Relaxed structures: Cmcm CaAg(111) on Fm-3m CaO(100)

3 cells of CaAg(111) on 9 of CaO(100), with [11-2] along [01-3]; the film is strained by +0.1% and −4.2% in the plane and +1.6% along its normal. The learned potential PET-MAD placed the film on the substrate, for up to three pairs of terminations. DFT then relaxed up to 6 Å on each side of the interface, with the rest of the substrate held and the rest of the film rigid, and the same atoms of each slab alone.

The interface (24 Ag, 96 Ca and 72 O atoms), relaxed in r2SCAN+rVV10:
192
Lattice="3.3892 6.7783 0 -13.5567 3.3892 0 0 0 43.2" pbc="T T F"
Ca -5.083 1.692 7.049
Ca -1.694 1.692 7.049
Ca -11.861 5.081 7.049
Ca -8.472 5.081 7.049
Ca -5.083 5.081 7.049
Ca -1.694 5.081 7.049
Ca 1.696 5.081 7.049
Ca -8.472 8.47 7.049
Ca -5.083 8.47 7.049
O -10.168 3.386 7.08
O -6.779 3.386 7.08
O -3.39 3.386 7.08
O -0.001 3.386 7.08
O -10.168 6.775 7.08
O -6.779 6.775 7.08
O -3.39 6.775 7.08
O -0.001 6.775 7.08
O 3.389 6.775 7.08
O -5.085 1.694 9.425
O -1.695 1.694 9.425
Ca -10.167 3.388 9.415
Ca -6.778 3.388 9.415
Ca -3.388 3.388 9.415
Ca 0.001 3.388 9.415
O -11.863 5.084 9.425
O -8.474 5.084 9.425
O -5.085 5.084 9.425
O -1.695 5.084 9.425
O 1.694 5.084 9.425
Ca -10.167 6.777 9.415
Ca -6.778 6.777 9.415
Ca -3.388 6.777 9.415
Ca 0.001 6.777 9.415
Ca 3.39 6.777 9.415
O -8.474 8.473 9.425
O -5.085 8.473 9.425
O 0 0 11.807
Ca -5.084 1.695 11.807
Ca -1.695 1.695 11.807
O -10.167 3.389 11.807
O -6.778 3.389 11.807
O -3.389 3.389 11.807
O 0 3.389 11.807
Ca -11.862 5.084 11.807
Ca -8.473 5.084 11.807
Ca -5.084 5.084 11.807
Ca -1.695 5.084 11.807
Ca 1.695 5.084 11.807
O -10.167 6.778 11.807
O -6.778 6.778 11.807
O -3.389 6.778 11.807
O 0 6.778 11.807
Ca -8.473 8.473 11.807
Ca -5.084 8.473 11.807
Ca 0 0 14.203
O -5.084 1.695 14.203
O -1.695 1.695 14.203
Ca -10.167 3.389 14.203
Ca -6.778 3.389 14.203
Ca -3.389 3.389 14.203
Ca 0 3.389 14.203
O -11.862 5.084 14.203
O -8.473 5.084 14.203
O -5.084 5.084 14.203
O -1.695 5.084 14.203
O 1.695 5.084 14.203
Ca -10.167 6.778 14.203
Ca -6.778 6.778 14.203
Ca -3.389 6.778 14.203
Ca 0 6.778 14.203
O -8.473 8.473 14.203
O -5.084 8.473 14.203
O 0 0 16.6
Ca -5.084 1.695 16.6
Ca -1.695 1.695 16.6
O -10.167 3.389 16.6
O -6.778 3.389 16.6
O -3.389 3.389 16.6
O 0 3.389 16.6
Ca -11.862 5.084 16.6
Ca -8.473 5.084 16.6
Ca -5.084 5.084 16.6
Ca -1.695 5.084 16.6
Ca 1.695 5.084 16.6
O -10.167 6.778 16.6
O -6.778 6.778 16.6
O -3.389 6.778 16.6
O 0 6.778 16.6
Ca -8.473 8.473 16.6
Ca -5.084 8.473 16.6
Ca 0 0 18.996
O -5.084 1.695 18.996
O -1.695 1.695 18.996
Ca -10.167 3.389 18.996
Ca -6.778 3.389 18.996
Ca -3.389 3.389 18.996
Ca 0 3.389 18.996
O -11.862 5.084 18.996
O -8.473 5.084 18.996
O -5.084 5.084 18.996
O -1.695 5.084 18.996
O 1.695 5.084 18.996
Ca -10.167 6.778 18.996
Ca -6.778 6.778 18.996
Ca -3.389 6.778 18.996
Ca 0 6.778 18.996
O -8.473 8.473 18.996
O -5.084 8.473 18.996
Ca -5.08 1.705 21.398
Ca -1.713 1.662 21.353
O -10.185 3.392 21.371
O -6.764 3.392 21.376
O -3.396 3.378 21.386
O 0.003 3.392 21.367
Ca -11.866 5.079 21.374
Ca -8.478 5.1 21.363
Ca -5.059 5.084 21.355
Ca -1.7 5.109 21.378
Ca 1.69 5.072 21.431
O -10.162 6.806 21.442
O -6.794 6.781 21.372
O -3.367 6.812 21.398
O -0.011 6.775 21.413
Ca -8.476 8.469 21.407
Ca -5.077 8.473 21.351
O -10.166 10.11 21.448
O -1.707 1.653 23.594
O -11.884 5.077 23.646
O -5.054 5.08 23.628
O -5.101 8.503 23.613
Ca -0.101 3.291 23.656
Ca -10.126 3.428 23.701
Ca -6.825 3.433 23.709
O -8.462 5.082 23.693
O -1.696 5.115 23.678
Ca -6.701 6.726 23.705
Ca -3.318 3.453 23.763
Ca -3.442 6.808 23.829
Ca -0.019 6.799 23.847
Ca -0.008 0.041 23.88
Ca -10.15 6.714 23.884
O -5.101 1.813 24.04
O 1.606 4.961 24.023
O -8.364 8.446 24.029
Ca -5.117 2.36 26.345
Ca 1.047 4.401 26.292
Ca -7.706 8.429 26.3
Ag -11.325 4.872 26.423
Ag -5.442 5.537 26.397
Ag 0.279 7.108 26.927
Ca -8.33 4.593 27.087
Ag -4.582 8.12 27.139
Ag -1.942 2.775 27.223
Ca -2.463 5.693 27.33
Ag -9.983 7.121 27.584
Ca -0.234 0.334 27.67
Ag -9.602 2.643 29.092
Ag -3.959 3.73 29.082
Ag 1.726 4.987 29.335
Ca -5.736 6.276 29.353
Ca -11.289 5.242 29.543
Ca -0.096 7.499 29.748
Ca -6.708 2.441 30.059
Ca -0.99 3.609 30.142
Ag -8.44 5.004 30.333
Ca -8.836 8.148 30.255
Ag -2.855 6.1 30.39
Ag -0.446 0.508 30.572
Ag -2.298 1.696 32.3
Ag -10.206 6.215 32.3
Ag -4.557 7.344 32.3
Ca -9.711 3.108 32.505
Ca -4.062 4.238 32.505
Ca 1.587 5.368 32.505
Ca 0.645 1.552 33.183
Ca -7.263 6.071 33.183
Ca -1.614 7.201 33.183
Ag -6.765 2.962 33.378
Ag -1.117 4.092 33.378
Ag -9.025 8.611 33.378
Ag -8.579 4.088 35.278
Ag -2.93 5.218 35.278
Ag 2.718 6.347 35.278
Ca -2.437 2.101 35.435
Ca -10.345 6.62 35.435
Ca -4.697 7.749 35.435
Ca -5.622 3.945 36.118
Ca 0.027 5.075 36.118
Ca -7.881 9.594 36.118
Ag 0.511 1.974 36.202
Ag -7.396 6.493 36.202
Ag -1.748 7.623 36.202

The strained slab of Cmcm CaAg(111) alone (24 Ag and 24 Ca atoms), relaxed in r2SCAN+rVV10:
48
Lattice="3.3892 6.7783 0 -13.5567 3.3892 0 0 0 23.04" pbc="T T F"
Ca -5.053 2.75 6.693
Ca 0.596 3.881 6.694
Ag -11.179 4.732 6.678
Ag -5.531 5.861 6.681
Ag 0.117 6.991 6.677
Ca -7.31 8.399 6.696
Ca -0.328 0.09 7.434
Ca -8.237 4.609 7.439
Ca -2.588 5.739 7.435
Ag -2.1 2.604 7.636
Ag -10.007 7.123 7.637
Ag -4.358 8.252 7.64
Ag -9.566 2.626 9.465
Ag -3.917 3.757 9.46
Ag 1.731 4.887 9.461
Ca -11.35 5.155 9.69
Ca -5.702 6.285 9.692
Ca -0.052 7.415 9.689
Ca -6.617 2.453 10.373
Ca -0.97 3.583 10.373
Ca -8.879 8.101 10.373
Ag -0.517 0.467 10.564
Ag -8.425 4.985 10.567
Ag -2.776 6.115 10.565
Ag -2.29 1.633 12.465
Ag -10.198 6.151 12.465
Ag -4.549 7.281 12.465
Ca -9.703 3.045 12.67
Ca -4.054 4.175 12.67
Ca 1.594 5.304 12.67
Ca 0.653 1.489 13.348
Ca -7.255 6.008 13.348
Ca -1.606 7.138 13.348
Ag -6.758 2.899 13.543
Ag -1.109 4.029 13.543
Ag -9.017 8.547 13.543
Ag -8.571 4.025 15.443
Ag -2.923 5.155 15.443
Ag 2.726 6.284 15.443
Ca -2.43 2.038 15.6
Ca -10.338 6.556 15.6
Ca -4.689 7.686 15.6
Ca -5.614 3.882 16.283
Ca 0.035 5.012 16.283
Ca -7.874 9.53 16.283
Ag 0.519 1.911 16.366
Ag -7.389 6.43 16.366
Ag -1.74 7.56 16.366
